Relaxed structures from a DFT study of a regular Si-Si bond near the interface of SiO2 on Si0.5Ge0.5(001) strained to Si

They can include metastable forms and reference structures, such as a clean host or a free molecule. Learned potentials proposed many of the starting structures, and made any amorphous part.

A reaction's end (Ge44H8O69Si89), relaxed in r2SCAN:
210
Lattice="10.8886 0 0 0 10.8886 0 0.5626 0.159 30.5215" pbc="T T T"
O 2.883 8.15 0.119
O 8.402 2.658 0.244
Si 4.422 4.135 0.627
Si 1.708 7.077 0.57
Si 3.956 9.311 0.606
Si 1.331 1.247 0.695
Si 7.521 7.342 0.745
Si 9.161 9.093 0.734
Si 7.307 1.533 0.757
Si 9.464 3.777 0.831
Si 2.819 5.387 1.852
Ge 5.642 8.225 1.926
Ge 5.749 2.793 2.042
Si 8.332 5.492 1.984
Ge 0.162 8.224 1.95
Si 2.833 10.877 1.974
Si 8.307 10.812 2.106
Ge 0.128 2.637 2.17
Ge 4.239 1.382 3.34
Ge 4.229 6.757 3.287
Si 1.557 4.083 3.387
Ge 9.736 6.786 3.414
Si 1.522 9.55 3.404
Ge 9.648 1.257 3.546
Si 7.049 4.154 3.462
Si 6.902 9.547 3.47
Si 2.904 8.174 4.72
Si 2.916 2.763 4.773
Si 8.35 2.759 4.841
Ge 0.195 5.396 4.84
Ge 5.584 5.431 4.814
Si 8.333 8.19 4.78
Ge 0.185 10.804 4.906
Ge 5.554 10.896 4.852
Ge 1.579 1.38 6.208
Ge 6.987 1.392 6.228
Si 4.223 4.083 6.219
Si 9.69 4.063 6.245
Ge 1.596 6.821 6.194
Ge 7.002 6.819 6.206
Si 4.182 9.506 6.2
Si 9.654 9.482 6.247
Ge 0.192 2.742 7.648
Ge 5.614 2.775 7.641
Si 2.9 5.43 7.616
Si 8.326 5.404 7.607
Ge 0.177 8.164 7.63
Ge 5.608 8.213 7.612
Si 2.868 10.85 7.61
Si 8.338 10.871 7.606
Ge 4.215 1.352 8.994
Ge 9.656 1.361 9.049
Si 1.581 4.089 9.024
Ge 4.231 6.812 9.04
Ge 9.682 6.752 9.021
Si 1.536 9.53 9.031
Si 7.02 9.536 9.002
Si 7.007 4.099 9.052
Si 2.918 2.757 10.41
Ge 11.067 5.369 10.445
Si 2.889 8.215 10.433
Si 8.33 8.151 10.382
Ge 5.652 10.898 10.373
Si 8.34 2.776 10.47
Ge 5.622 5.425 10.462
Ge 11.033 10.84 10.452
Ge 1.565 1.384 11.792
Ge 1.563 6.78 11.826
Si 9.614 9.47 11.802
Si 4.292 9.576 11.759
Ge 6.954 1.409 11.858
Si 4.243 4.072 11.854
Si 9.688 4.083 11.907
Ge 7.035 6.801 11.872
Si 3.018 0.075 13.124
Si 2.919 5.405 13.243
Ge 10.996 8.128 13.2
Ge 5.617 8.237 13.197
Si 8.231 10.79 13.161
Ge 11.074 2.704 13.273
Si 8.369 5.439 13.336
Ge 5.611 2.815 13.354
Si 1.707 9.482 14.284
Ge 9.625 1.185 14.522
Si 1.565 4.098 14.649
Ge 4.305 6.816 14.611
Si 6.903 9.566 14.684
Ge 4.155 1.454 14.757
Si 7.07 4.101 14.791
Ge 9.636 6.86 14.815
Si 11.17 10.634 15.588
Si 2.792 8.163 15.863
Si 8.361 2.523 16.044
Ge 11.051 5.347 16.103
Ge 5.829 5.678 16.146
Ge 5.491 10.884 16.117
Si 3.017 3.039 16.201
Si 8.263 8.353 16.171
H 10.65 9.38 16.216
O 1.098 0.685 16.636
Si 10.086 3.499 17.27
Si 1.706 6.659 17.315
Si 3.916 9.551 17.329
Si 4.148 4.7 17.393
Si 7.051 1.152 17.478
H 10.011 10.949 17.472
O 2.307 2.573 17.649
Si 0.835 1.878 17.707
Ge 6.922 7.191 17.788
Si 9.073 9.867 17.757
O 2.965 5.75 17.861
H 2.994 10.479 18.037
O 7.826 10.813 18.249
O 6.473 2.139 18.627
H 9.679 3.877 18.641
O 0.959 7.385 18.578
O 4.843 4.195 18.779
Si 5.257 8.514 18.895
O 9.699 8.963 18.972
O 0.48 1.204 19.129
Si 6.155 3.506 19.417
O 7.461 4.481 19.427
O 9.59 6.343 19.48
Si 10.545 7.668 19.493
Si 7.989 6.016 19.659
O 5.761 9.831 19.745
O 4.695 7.48 20.05
Si 10.964 1.168 20.683
O 9.354 1.048 20.943
O 5.769 3.13 20.924
O 11.068 8.059 20.977
O 7.746 6.333 21.248
O 0.61 2.537 21.322
Si 5.605 10.351 21.268
O 0.74 10.703 21.296
O 4.666 0.762 21.399
O 3.211 2.891 21.613
Si 4.536 7.615 21.663
Si 4.695 2.323 21.817
O 7.065 10.757 21.804
Si 10.972 9.365 21.937
O 1.567 4.91 21.97
O 3.016 7.212 22.034
Si 8.607 0.168 22.098
O 4.911 9.136 22.099
Si 1.745 3.293 22.172
O 9.397 9.648 22.217
O 5.509 6.611 22.465
Si 7.019 6.092 22.683
Si 2.331 6.013 22.873
O 7.034 4.53 23.136
O 5.233 2.526 23.332
O 0.846 9.084 23.325
O 8.712 0.965 23.495
O 3.502 5.191 23.634
O 1.503 2.814 23.693
O 7.684 6.958 23.881
O 1.371 6.618 24.017
Si 6.256 3.501 24.128
H 2.003 3.222 24.407
Si 0.683 7.994 24.503
O 10.024 7.689 24.741
Si 8.135 1.199 24.978
O 7.26 2.562 24.974
O 5.413 4.393 25.186
Si 3.971 5.108 25.169
Si 8.583 7.19 25.206
O 7.24 10.792 25.415
O 2.821 4.181 25.849
O 4.069 6.578 25.819
O 1.333 8.546 25.858
O 9.397 1.421 25.966
O 8.716 5.783 26.015
O 7.988 8.349 26.179
O 5.473 8.833 26.201
H 2.814 10.554 26.302
Si 6.922 9.548 26.414
O 0.813 2.673 26.676
Si 4.585 7.663 26.908
Si 2.163 9.408 26.944
Si 10.2 2.213 27.118
Si 2.09 3.544 27.14
O 9.389 3.582 27.465
Si 9.001 5.16 27.483
O 3.297 8.401 27.56
O 3.168 2.589 27.868
O 5.321 4.156 27.921
O 6.966 10.167 27.917
O 5.464 6.835 28.001
O 1.685 4.763 28.107
O 1.152 9.956 28.086
O 5.447 1.454 28.24
O 10.231 6.007 28.155
O 10.367 1.161 28.346
O 7.648 5.33 28.349
Si 4.625 2.814 28.527
Si 6.061 5.447 28.593
Si 6.207 0.225 28.987
Si 0.618 5.528 29.043
Si 11.045 10.761 29.073
O 9.939 9.733 29.676
O 1.423 6.732 29.766
H 7.785 7.27 29.835
O 5.132 10.207 29.796
O 7.287 0.901 29.974
O 4.486 3.109 30.115
O 10.934 4.471 30.112
H 2.461 2.302 30.211
O 5.776 5.39 30.196
O 0.946 0.352 30.395

A reaction's end (Ge44H8O69Si89), relaxed in r2SCAN:
210
Lattice="10.8886 0 0 0 10.8886 0 0.5626 0.159 30.5215" pbc="T T T"
O 2.862 8.155 0.134
O 8.376 2.664 0.252
Si 4.392 4.143 0.631
Si 1.69 7.081 0.587
Si 3.934 9.316 0.623
Si 1.315 1.236 0.705
Si 9.136 9.1 0.744
Si 7.28 1.539 0.762
Si 9.444 3.78 0.84
Si 7.498 7.346 0.758
Si 2.796 5.391 1.869
Ge 5.619 8.226 1.941
Ge 5.717 2.796 2.047
Si 8.309 5.493 1.995
Ge 0.137 8.228 1.962
Si 2.809 10.874 2
Si 8.277 10.817 2.115
Ge 0.104 2.63 2.174
Ge 4.203 6.761 3.305
Ge 4.216 1.384 3.358
Si 1.531 4.08 3.396
Ge 9.711 6.788 3.427
Si 1.488 9.55 3.428
Si 7.018 4.156 3.471
Si 6.877 9.55 3.483
Ge 9.619 1.261 3.557
Si 2.875 8.173 4.741
Si 2.887 2.762 4.788
Ge 5.555 5.432 4.831
Si 8.305 8.189 4.793
Si 8.32 2.761 4.854
Ge 0.17 5.393 4.851
Ge 0.145 10.806 4.928
Ge 5.53 10.895 4.87
Ge 1.548 1.38 6.224
Ge 6.962 1.392 6.247
Si 4.194 4.081 6.237
Ge 1.569 6.814 6.214
Ge 6.974 6.822 6.222
Si 4.154 9.507 6.218
Si 9.663 4.064 6.258
Si 9.611 9.482 6.272
Si 2.869 5.421 7.642
Si 8.3 5.406 7.62
Ge 0.149 8.167 7.642
Ge 5.577 8.212 7.633
Si 2.839 10.851 7.627
Si 8.29 10.864 7.644
Ge 0.16 2.741 7.665
Ge 5.585 2.771 7.657
Ge 4.181 1.355 9.015
Ge 9.65 6.764 9.032
Si 1.511 9.527 9.047
Ge 9.635 1.347 9.066
Si 1.548 4.08 9.054
Si 6.985 4.094 9.06
Ge 4.205 6.807 9.059
Si 6.949 9.547 9.053
Si 2.889 2.744 10.446
Si 8.301 8.169 10.394
Ge 5.553 10.891 10.449
Si 8.307 2.754 10.472
Ge 5.605 5.418 10.473
Ge 11.034 5.381 10.455
Si 2.856 8.208 10.451
Ge 11.025 10.842 10.478
Ge 1.541 6.78 11.846
Si 9.597 9.48 11.818
Ge 1.563 1.358 11.855
Ge 6.915 1.403 11.875
Si 4.223 4.071 11.868
Si 9.665 4.065 11.885
Ge 7.009 6.815 11.87
Si 4.171 9.571 11.858
Ge 10.961 8.116 13.21
Ge 5.589 8.246 13.202
Si 8.221 10.805 13.174
Ge 11.073 2.728 13.267
Si 2.912 5.413 13.255
Si 8.344 5.416 13.287
Si 2.867 10.888 13.323
Ge 5.564 2.795 13.374
Ge 9.607 1.246 14.502
Ge 4.272 6.849 14.626
Si 1.461 9.442 14.556
Si 1.596 4.077 14.656
Si 7.023 4.148 14.744
Si 6.918 9.539 14.674
Ge 4.175 1.395 14.824
Ge 9.646 6.778 14.762
Si 10.938 10.72 15.862
Si 8.379 2.658 15.966
Si 2.806 8.167 15.968
Ge 11.132 5.384 16.095
Ge 5.821 5.709 16.123
Si 8.271 8.236 16.082
Si 3.028 2.995 16.221
Ge 5.621 10.887 16.18
O 1.086 0.888 16.567
Si 10.084 3.605 17.248
Si 7.322 1.164 17.422
Si 4.24 4.599 17.362
Si 1.836 6.579 17.396
Si 3.981 9.601 17.36
Si 9.445 9.751 17.372
Si 0.81 1.998 17.716
O 2.304 2.651 17.711
Ge 6.952 7.182 17.777
O 3.075 5.632 17.912
O 8.418 10.927 17.916
H 3.065 10.553 18.05
O 5.025 3.971 18.644
H 9.657 3.994 18.604
O 6.82 2.008 18.727
O 1.123 7.207 18.718
O 10.006 8.96 18.7
Si 5.347 8.555 18.888
O 11.23 1.192 19.04
Si 6.339 3.404 19.389
O 7.561 4.479 19.42
Si 10.65 7.667 19.45
O 9.609 6.412 19.472
Si 8.026 6.03 19.657
O 5.953 9.848 19.727
O 4.765 7.53 20.04
Si 10.945 1.233 20.628
O 5.881 3.108 20.895
O 11.06 8.133 20.944
O 9.354 1.181 20.991
O 0.698 2.605 21.159
O 7.756 6.331 21.245
Si 5.657 10.413 21.222
O 4.664 0.795 21.278
O 0.721 10.775 21.255
O 3.286 2.986 21.49
Si 4.575 7.677 21.647
Si 4.736 2.348 21.736
O 7.056 10.902 21.841
O 1.613 4.971 21.899
Si 10.949 9.437 21.895
O 3.05 7.28 22.004
Si 8.612 0.258 22.112
Si 1.81 3.35 22.053
O 4.948 9.207 22.052
O 9.368 9.715 22.14
O 5.532 6.681 22.474
Si 7.026 6.114 22.683
Si 2.349 6.076 22.824
O 6.984 4.554 23.139
H 10.138 4.931 23.181
O 5.215 2.524 23.276
O 0.795 9.159 23.298
H 9.621 4.435 23.377
O 8.756 0.973 23.547
O 1.567 2.812 23.554
O 3.493 5.249 23.616
O 1.353 6.685 23.935
O 7.71 6.966 23.88
Si 6.21 3.5 24.107
H 2.002 3.233 24.303
Si 0.675 8.051 24.465
O 10.03 7.727 24.766
O 7.224 2.568 24.949
Si 8.107 1.211 25
O 5.349 4.359 25.177
Si 3.932 5.12 25.157
Si 8.589 7.213 25.215
O 7.202 10.806 25.417
O 2.755 4.208 25.811
O 4.052 6.575 25.834
O 1.37 8.597 25.8
O 9.335 1.438 26.026
O 8.717 5.811 26.034
O 7.97 8.369 26.177
O 5.449 8.834 26.202
Si 6.894 9.558 26.416
H 2.821 10.597 26.353
O 0.778 2.679 26.663
Si 4.56 7.669 26.917
Si 2.152 9.432 26.941
Si 10.173 2.233 27.148
Si 2.052 3.562 27.115
O 9.379 3.61 27.495
Si 8.985 5.189 27.505
O 3.271 8.41 27.562
O 3.146 2.621 27.838
O 5.307 4.17 27.924
O 6.928 10.178 27.92
O 5.437 6.85 28.017
O 1.645 4.774 28.093
O 1.103 9.949 28.064
O 10.205 6.036 28.189
O 5.409 1.465 28.251
O 10.366 1.185 28.377
O 7.625 5.353 28.358
Si 4.594 2.833 28.521
Si 6.038 5.461 28.604
Si 6.174 0.237 28.995
Si 0.599 5.535 29.056
Si 11.028 10.761 29.078
O 9.914 9.745 29.687
O 1.417 6.729 29.779
H 7.758 7.278 29.849
O 5.107 10.22 29.815
O 7.261 0.915 29.974
O 4.441 3.133 30.108
O 10.92 4.474 30.123
H 2.444 2.291 30.221
O 5.753 5.397 30.206
O 0.956 0.325 30.394

A reaction's end (Ge44H8O69Si89), relaxed in r2SCAN:
210
Lattice="10.8886 0 0 0 10.8886 0 0.5626 0.159 30.5215" pbc="T T T"
O 2.879 8.18 0.122
O 8.393 2.688 0.243
Si 4.416 4.15 0.623
Si 1.706 7.104 0.57
Si 3.952 9.34 0.613
Si 1.333 1.264 0.691
Si 9.16 9.113 0.742
Si 7.303 1.556 0.752
Si 9.455 3.808 0.835
Si 7.516 7.368 0.751
Si 2.816 5.412 1.847
Ge 5.638 8.255 1.929
Si 2.833 0.017 1.983
Ge 5.744 2.815 2.041
Si 8.325 5.519 1.99
Ge 0.161 8.249 1.955
Si 8.304 10.841 2.103
Ge 0.126 2.664 2.158
Ge 4.237 1.411 3.347
Ge 4.22 6.789 3.283
Si 1.551 4.112 3.381
Ge 9.731 6.816 3.418
Si 1.514 9.582 3.408
Ge 9.641 1.297 3.537
Si 7.037 4.185 3.462
Si 6.9 9.579 3.47
Si 2.9 8.207 4.722
Si 2.911 2.797 4.771
Si 8.346 2.796 4.839
Ge 0.195 5.427 4.84
Ge 5.574 5.468 4.81
Si 8.33 8.224 4.781
Ge 5.556 0.039 4.857
Ge 0.173 10.848 4.898
Ge 1.571 1.415 6.203
Ge 6.989 1.429 6.23
Si 4.216 4.122 6.215
Si 9.686 4.1 6.244
Ge 1.592 6.856 6.196
Ge 6.993 6.855 6.201
Si 4.18 9.54 6.202
Si 9.645 9.533 6.241
Ge 0.187 2.778 7.645
Ge 5.614 2.819 7.631
Si 8.323 5.448 7.601
Si 2.898 5.465 7.62
Ge 0.182 8.23 7.612
Ge 5.605 8.247 7.616
Si 2.865 10.892 7.605
Si 8.328 10.908 7.619
Ge 4.207 1.406 8.98
Si 1.57 4.129 9.023
Si 7.007 4.137 9.044
Ge 4.233 6.845 9.046
Ge 9.665 6.842 8.983
Si 1.549 9.57 9.037
Si 6.992 9.586 9.018
Ge 9.664 1.393 9.052
Si 2.921 2.801 10.412
Ge 11.058 5.472 10.381
Si 8.322 8.213 10.387
Si 2.9 8.253 10.445
Ge 5.601 10.941 10.384
Si 8.333 2.805 10.456
Ge 5.632 5.461 10.465
Ge 11.056 10.884 10.461
Ge 1.604 1.413 11.814
Ge 6.933 1.433 11.844
Si 9.676 4.199 11.806
Ge 1.566 6.817 11.819
Si 9.629 9.522 11.805
Si 4.268 9.617 11.811
Si 4.245 4.115 11.859
Ge 7.026 6.859 11.874
Ge 11.128 2.901 13.119
Si 2.943 5.472 13.248
Ge 10.996 8.152 13.194
Ge 5.641 8.301 13.233
Si 8.25 10.854 13.154
Si 2.979 10.952 13.236
Si 8.359 5.474 13.304
Ge 5.593 2.831 13.352
Ge 9.607 1.502 14.291
Si 1.591 9.506 14.421
Si 1.616 4.126 14.63
Ge 4.264 6.922 14.647
Si 7.01 9.563 14.717
Ge 4.228 1.423 14.818
Si 7.014 4.182 14.754
Ge 9.673 6.834 14.783
Si 10.959 10.887 15.39
H 9.855 9.959 15.768
Si 8.372 2.663 15.95
Si 2.765 8.226 15.999
Ge 11.123 5.383 16.082
Ge 5.761 5.709 16.14
Si 2.996 2.985 16.196
Si 8.32 8.239 16.202
Ge 5.65 10.877 16.18
O 0.816 0.729 16.629
Si 10.065 3.6 17.231
Si 7.355 1.122 17.425
Si 4.145 4.624 17.381
Si 1.734 6.63 17.421
Si 4.019 9.598 17.386
O 2.239 2.506 17.613
Si 0.718 1.926 17.706
H 10.811 9.867 17.674
Ge 6.966 7.093 17.807
Si 9.383 9.56 17.795
O 2.977 5.669 17.94
O 8.475 10.929 17.978
H 3.149 10.574 18.102
O 4.942 3.96 18.643
H 9.604 3.981 18.574
O 6.755 1.979 18.681
O 0.908 7.29 18.678
Si 5.36 8.484 18.913
O 11.235 1.233 19.112
O 9.456 8.672 19.188
Si 6.241 3.343 19.383
O 7.483 4.384 19.473
O 9.627 6.12 19.631
Si 10.5 7.494 19.639
Si 8 5.91 19.704
O 5.954 9.765 19.778
O 4.723 7.461 20.04
Si 10.911 1.129 20.68
O 5.768 3.019 20.875
O 9.311 1.022 20.989
O 11.057 7.95 21.092
O 0.686 10.627 21.22
O 4.652 0.691 21.345
O 7.69 6.301 21.262
Si 5.638 10.306 21.28
O 0.609 2.46 21.352
O 3.207 2.84 21.584
Si 4.52 7.581 21.649
Si 4.684 2.249 21.781
O 7.038 10.755 21.927
O 1.552 4.856 21.964
O 2.993 7.169 21.982
Si 10.948 9.322 21.958
O 4.894 9.102 22.079
Si 8.598 0.14 22.158
Si 1.749 3.239 22.173
O 9.377 9.612 22.247
O 5.468 6.582 22.486
Si 6.976 6.058 22.698
Si 2.304 5.987 22.845
O 6.989 4.491 23.128
O 5.218 2.462 23.298
O 0.838 9.113 23.354
O 8.761 0.936 23.549
O 3.473 5.18 23.624
O 1.542 2.768 23.7
O 7.64 6.92 23.899
O 1.346 6.617 23.977
Si 6.217 3.45 24.111
H 2.006 3.218 24.414
Si 0.658 7.982 24.495
O 9.992 7.675 24.7
Si 8.133 1.188 25.007
O 7.234 2.532 24.964
O 5.361 4.33 25.169
Si 3.948 5.098 25.155
Si 8.564 7.174 25.203
O 7.24 10.779 25.433
O 2.778 4.209 25.848
O 4.088 6.568 25.799
O 1.286 8.493 25.877
O 9.372 1.434 26.016
O 8.72 5.773 26.017
O 7.979 8.331 26.185
O 5.465 8.834 26.204
H 2.778 10.51 26.248
Si 6.918 9.536 26.427
O 0.8 2.688 26.698
Si 4.577 7.656 26.898
Si 2.135 9.382 26.929
Si 2.08 3.559 27.15
Si 10.192 2.228 27.153
O 9.384 3.596 27.504
Si 9.004 5.176 27.495
O 3.28 8.384 27.542
O 3.177 2.608 27.852
O 5.34 4.164 27.919
O 6.96 10.159 27.93
O 5.454 6.841 28
O 1.691 4.772 28.132
O 10.239 6.03 28.145
O 1.148 9.962 28.076
O 5.451 1.465 28.232
O 10.376 1.176 28.378
O 7.654 5.364 28.361
Si 4.632 2.827 28.519
Si 6.064 5.461 28.596
Si 6.207 0.238 28.987
Si 0.619 5.556 29.047
Si 11.055 10.764 29.08
O 9.944 9.741 29.682
O 1.422 6.765 29.763
H 7.781 7.299 29.841
O 5.125 10.236 29.804
O 7.289 0.922 29.968
O 4.484 3.125 30.107
O 10.921 4.514 30.12
H 2.453 2.314 30.197
O 5.774 5.405 30.197
O 0.97 0.343 30.399

A reaction's end (Ge44H8O69Si89), relaxed in HSE06:
210
Lattice="10.8886 0 0 0 10.8886 0 0.5626 0.159 30.5215" pbc="T T T"
O 2.871 8.147 0.152
O 8.375 2.664 0.272
Si 4.402 4.152 0.633
Si 1.7 7.074 0.599
Si 3.939 9.308 0.639
Si 1.323 1.218 0.711
Si 7.282 1.536 0.771
Si 7.511 7.342 0.777
Si 9.146 9.1 0.753
Si 9.444 3.776 0.854
Si 2.81 5.394 1.879
Si 8.312 5.487 2.011
Ge 0.141 8.221 1.97
Ge 5.627 8.22 1.951
Si 2.805 10.857 2.014
Ge 5.715 2.791 2.051
Si 8.28 10.813 2.121
Ge 0.115 2.622 2.175
Ge 4.21 6.76 3.316
Ge 4.212 1.378 3.361
Si 1.541 4.075 3.396
Ge 9.714 6.784 3.435
Si 1.49 9.539 3.442
Si 7.017 4.151 3.478
Si 6.883 9.546 3.488
Ge 9.623 1.258 3.56
Si 2.879 8.167 4.749
Si 2.889 2.758 4.791
Ge 5.556 5.427 4.837
Si 8.307 8.186 4.796
Si 8.322 2.758 4.854
Ge 0.175 5.386 4.851
Ge 0.144 10.801 4.933
Ge 5.53 10.892 4.87
Ge 1.55 1.376 6.226
Ge 6.964 1.387 6.245
Si 4.192 4.077 6.238
Ge 1.571 6.807 6.215
Ge 6.976 6.818 6.225
Si 4.155 9.505 6.22
Si 9.664 4.06 6.256
Si 9.609 9.477 6.273
Si 2.868 5.413 7.641
Si 8.303 5.401 7.617
Ge 0.15 8.162 7.637
Ge 5.577 8.208 7.633
Si 2.84 10.846 7.626
Si 8.288 10.857 7.64
Ge 0.158 2.737 7.665
Ge 5.586 2.767 7.653
Ge 4.181 1.353 9.011
Ge 9.65 6.762 9.027
Si 1.511 9.521 9.043
Ge 9.632 1.339 9.061
Si 1.547 4.078 9.052
Si 6.986 4.09 9.053
Ge 4.198 6.804 9.056
Si 6.951 9.543 9.05
Si 2.887 2.742 10.438
Si 2.85 8.205 10.449
Si 8.303 8.167 10.389
Ge 5.555 10.888 10.442
Si 8.302 2.745 10.462
Ge 5.599 5.412 10.459
Ge 11.035 5.384 10.451
Ge 11.022 10.833 10.471
Ge 1.56 1.353 11.84
Si 9.597 9.473 11.818
Si 4.169 9.569 11.846
Ge 6.912 1.4 11.873
Si 4.22 4.066 11.857
Si 9.66 4.058 11.864
Ge 1.536 6.782 11.852
Ge 6.999 6.813 11.851
Ge 11.069 2.728 13.245
Si 2.915 5.408 13.245
Ge 10.955 8.117 13.226
Ge 5.586 8.245 13.189
Si 8.22 10.799 13.166
Si 8.32 5.393 13.251
Si 2.867 10.886 13.305
Ge 5.552 2.789 13.369
Ge 9.601 1.257 14.485
Si 1.598 4.064 14.635
Ge 4.276 6.843 14.613
Si 1.471 9.461 14.554
Si 7.011 4.144 14.732
Ge 9.604 6.742 14.727
Si 6.912 9.538 14.665
Ge 4.164 1.387 14.818
Si 8.37 2.658 15.946
Si 10.924 10.742 15.85
Si 2.82 8.157 15.96
Ge 11.131 5.369 16.06
Ge 5.819 5.711 16.116
Si 8.254 8.228 16.072
Si 3.014 2.989 16.211
Ge 5.615 10.883 16.17
O 1.064 0.893 16.582
H 10.756 7.869 16.576
H 0.406 8.395 16.642
Si 10.072 3.609 17.224
Si 4.231 4.593 17.348
Si 7.314 1.169 17.408
Si 1.832 6.567 17.397
Si 3.985 9.593 17.356
Si 9.431 9.753 17.372
Si 0.795 2.013 17.719
O 2.288 2.661 17.698
Ge 6.942 7.181 17.779
O 3.068 5.62 17.905
O 8.401 10.928 17.901
H 3.059 10.544 18.03
O 5.025 3.968 18.621
H 9.631 4.029 18.564
O 6.819 2.02 18.707
O 1.114 7.183 18.729
O 9.981 8.97 18.715
Si 5.339 8.556 18.9
O 11.217 1.23 19.053
Si 6.33 3.407 19.378
O 7.55 4.481 19.423
Si 10.645 7.675 19.45
O 9.599 6.424 19.477
Si 8.021 6.029 19.661
O 5.933 9.852 19.734
O 4.768 7.534 20.055
Si 10.937 1.253 20.639
O 5.855 3.106 20.875
O 11.066 8.153 20.934
O 9.35 1.195 21.01
O 0.685 2.619 21.179
O 7.757 6.323 21.248
Si 5.651 10.414 21.23
O 0.716 10.792 21.25
O 4.66 0.794 21.293
O 3.271 2.977 21.522
Si 4.727 2.348 21.738
Si 4.583 7.679 21.661
O 7.056 10.897 21.834
O 1.608 4.978 21.916
Si 10.948 9.453 21.885
O 3.062 7.276 22.015
Si 8.608 0.26 22.116
Si 1.797 3.359 22.074
O 4.949 9.209 22.063
O 9.369 9.723 22.131
O 5.55 6.695 22.489
Si 7.04 6.117 22.69
Si 2.343 6.086 22.835
O 6.996 4.561 23.151
O 5.229 2.531 23.267
O 0.792 9.177 23.287
O 8.741 0.957 23.557
O 1.536 2.833 23.574
O 3.482 5.26 23.633
O 1.347 6.708 23.934
O 7.749 6.961 23.876
Si 6.215 3.503 24.106
H 1.976 3.247 24.321
Si 0.681 8.079 24.46
O 10.042 7.766 24.789
Si 8.102 1.213 25.008
O 7.219 2.565 24.95
O 5.341 4.351 25.171
Si 3.93 5.119 25.165
Si 8.607 7.228 25.22
O 7.201 10.813 25.442
O 2.752 4.213 25.823
O 4.063 6.569 25.844
O 1.395 8.636 25.777
O 9.336 1.451 26.021
O 8.752 5.828 26.036
O 7.963 8.373 26.175
O 5.45 8.831 26.218
Si 6.89 9.56 26.43
H 2.843 10.617 26.387
O 0.785 2.675 26.674
Si 4.561 7.664 26.926
Si 2.162 9.444 26.944
Si 10.177 2.234 27.147
Si 2.056 3.561 27.125
O 9.391 3.616 27.491
Si 9 5.194 27.504
O 3.268 8.405 27.559
O 3.157 2.628 27.842
O 5.329 4.161 27.931
O 6.916 10.176 27.934
O 5.431 6.842 28.027
O 1.64 4.76 28.109
O 1.098 9.945 28.058
O 10.215 6.033 28.203
O 5.405 1.464 28.278
O 7.633 5.366 28.341
O 10.361 1.175 28.366
Si 4.6 2.838 28.531
Si 6.049 5.459 28.604
Si 6.173 0.236 29.013
Si 0.603 5.528 29.071
Si 11.029 10.758 29.074
O 9.923 9.744 29.698
O 1.431 6.711 29.796
O 5.113 10.222 29.841
H 7.778 7.262 29.87
O 7.263 0.913 29.986
O 4.431 3.157 30.11
O 10.914 4.479 30.141
H 2.494 2.262 30.245
O 5.776 5.392 30.207
O 0.962 0.331 30.38
